Relaxed surfaces of Zr4Rh2B11 (R-3m)

Miller indices refer to the conventional cell with roughly a = 3.2 Å, c = 57.6 Å. A slab's termination, or an adsorbate's site, needn't be the most stable one. Unless it was free, the lattice is the bulk crystal's, which may come from another functional.

A (0001) slab (22 B, 4 Rh and 8 Zr atoms), relaxed in r2SCAN with the first 18 atoms held:
34
Lattice="3.1786 0 0 0 5.5056 0 0 0 34.395" pbc="T T F"
Zr 0 1.835 12.976
Zr 1.589 4.588 12.976
B 0 0 14.777
B 1.589 0.918 14.766
B 1.589 2.753 14.777
B 0 3.67 14.766
Zr 0 1.835 16.54
Zr 1.589 4.588 16.54
B 0 0 18.314
B 1.589 0.918 18.309
B 1.589 2.753 18.314
B 0 3.67 18.309
Zr 0 1.835 20.084
Zr 1.589 4.588 20.084
B 1.589 0.918 21.847
B 0 3.67 21.847
B 0 0 21.858
B 1.589 2.753 21.858
Rh 0 0.141 7.741
B 0 3.867 8.486
B 1.589 1.061 8.632
Rh 0 2.239 9.528
Rh 1.589 4.719 9.886
B 0 0.022 11.348
B 1.589 0.939 11.283
B 1.589 2.759 11.302
B 0 3.695 11.29
Zr 0 1.835 23.621
Zr 1.589 4.588 23.64
B 1.589 0.872 25.384
B 1.589 2.798 25.385
B 0 3.714 25.394
B 0 5.463 25.395
Rh 0 1.836 26.528

A (0001) slab (11 B, 2 Rh and 4 Zr atoms), relaxed in r2SCAN with the first 7 atoms held:
17
Lattice="3.1786 0 0 -1.5893 2.7528 0 0 0 32.8547" pbc="T T F"
Zr 0 1.835 12.976
B 0 0 14.777
B 1.589 0.918 14.766
Zr 0 1.835 16.54
B 0 0 18.314
B 1.589 0.918 18.309
Zr 0 1.835 20.084
Rh 0 0 7.676
B 1.589 0.918 8.507
Rh 0 1.835 9.87
B 1.589 0.918 11.29
B 0 0 11.352
B 0 0 21.863
B 1.589 0.918 21.862
Zr 0 1.835 23.674
B 0 0 25.311
B 1.589 0.918 25.311

A (0 1 -1 17) slab (55 B, 10 Rh and 20 Zr atoms), relaxed in r2SCAN:
85
Lattice="3.1786 0 0 1.5893 24.8898 0 0 0 24.5429" pbc="T T F"
B 3.179 4.347 7.712
B 1.589 8.872 7.733
B 3.179 24.71 7.662
B 3.179 13.352 7.794
B 1.589 17.812 7.816
Zr 3.179 1.715 7.883
Zr 1.589 6.23 7.929
Zr 3.179 10.747 7.961
Zr 1.589 15.316 8.037
B 3.179 17.282 7.996
B 1.589 20.959 7.969
B 1.589 3.736 8.216
B 3.179 8.245 8.23
Rh 3.179 19.582 8.152
Rh 3.179 22.421 8.163
B 1.589 24.207 8.228
B 1.589 12.761 8.266
B 1.589 2.546 9.695
B 3.179 7.045 9.72
B 1.589 23.008 9.731
B 1.589 11.549 9.751
B 3.179 16.01 9.754
Zr 1.589 0.011 10.098
Zr 3.179 4.507 10.132
Zr 1.589 9.008 10.155
Zr 3.179 13.555 10.212
Rh 1.589 17.831 10.171
B 3.179 19.253 10.172
Rh 1.589 20.719 10.269
B 3.179 1.98 10.41
B 1.589 6.474 10.428
B 3.179 10.983 10.466
B 1.589 15.482 10.49
B 3.179 22.487 10.473
B 3.179 0.838 11.89
B 1.589 5.334 11.916
B 3.179 9.827 11.94
B 1.589 14.257 11.92
B 3.179 21.265 11.884
Rh 3.179 16.05 12.142
Zr 1.589 23.173 12.211
Zr 1.589 2.805 12.264
Zr 3.179 7.294 12.278
Zr 1.589 11.816 12.332
B 1.589 17.494 12.271
Rh 3.179 18.938 12.401
B 1.589 0.272 12.603
B 3.179 4.765 12.626
B 1.589 20.731 12.623
B 1.589 9.261 12.653
B 3.179 13.723 12.659
B 3.179 3.625 14.115
B 1.589 8.119 14.133
B 3.179 12.501 14.07
B 1.589 19.506 14.053
B 3.179 24.005 14.077
Rh 1.589 14.27 14.274
Zr 3.179 21.433 14.331
Zr 3.179 1.09 14.387
Zr 1.589 5.592 14.411
Zr 3.179 10.088 14.444
B 3.179 15.735 14.371
Rh 1.589 17.157 14.372
B 1.589 3.054 14.823
B 3.179 7.552 14.848
B 1.589 11.981 14.812
B 3.179 18.978 14.789
B 1.589 23.44 14.791
B 1.589 1.854 16.313
B 3.179 6.363 16.327
B 1.589 10.782 16.315
B 1.589 22.227 16.277
Rh 3.179 12.567 16.38
Rh 3.179 15.406 16.39
B 3.179 17.707 16.547
Zr 1.589 19.672 16.506
Zr 3.179 3.868 16.614
B 1.589 14.029 16.573
Zr 3.179 24.241 16.582
Zr 1.589 8.384 16.66
B 1.589 17.176 16.727
B 3.179 21.636 16.749
B 3.179 1.227 16.81
B 1.589 5.752 16.831
B 3.179 10.278 16.881
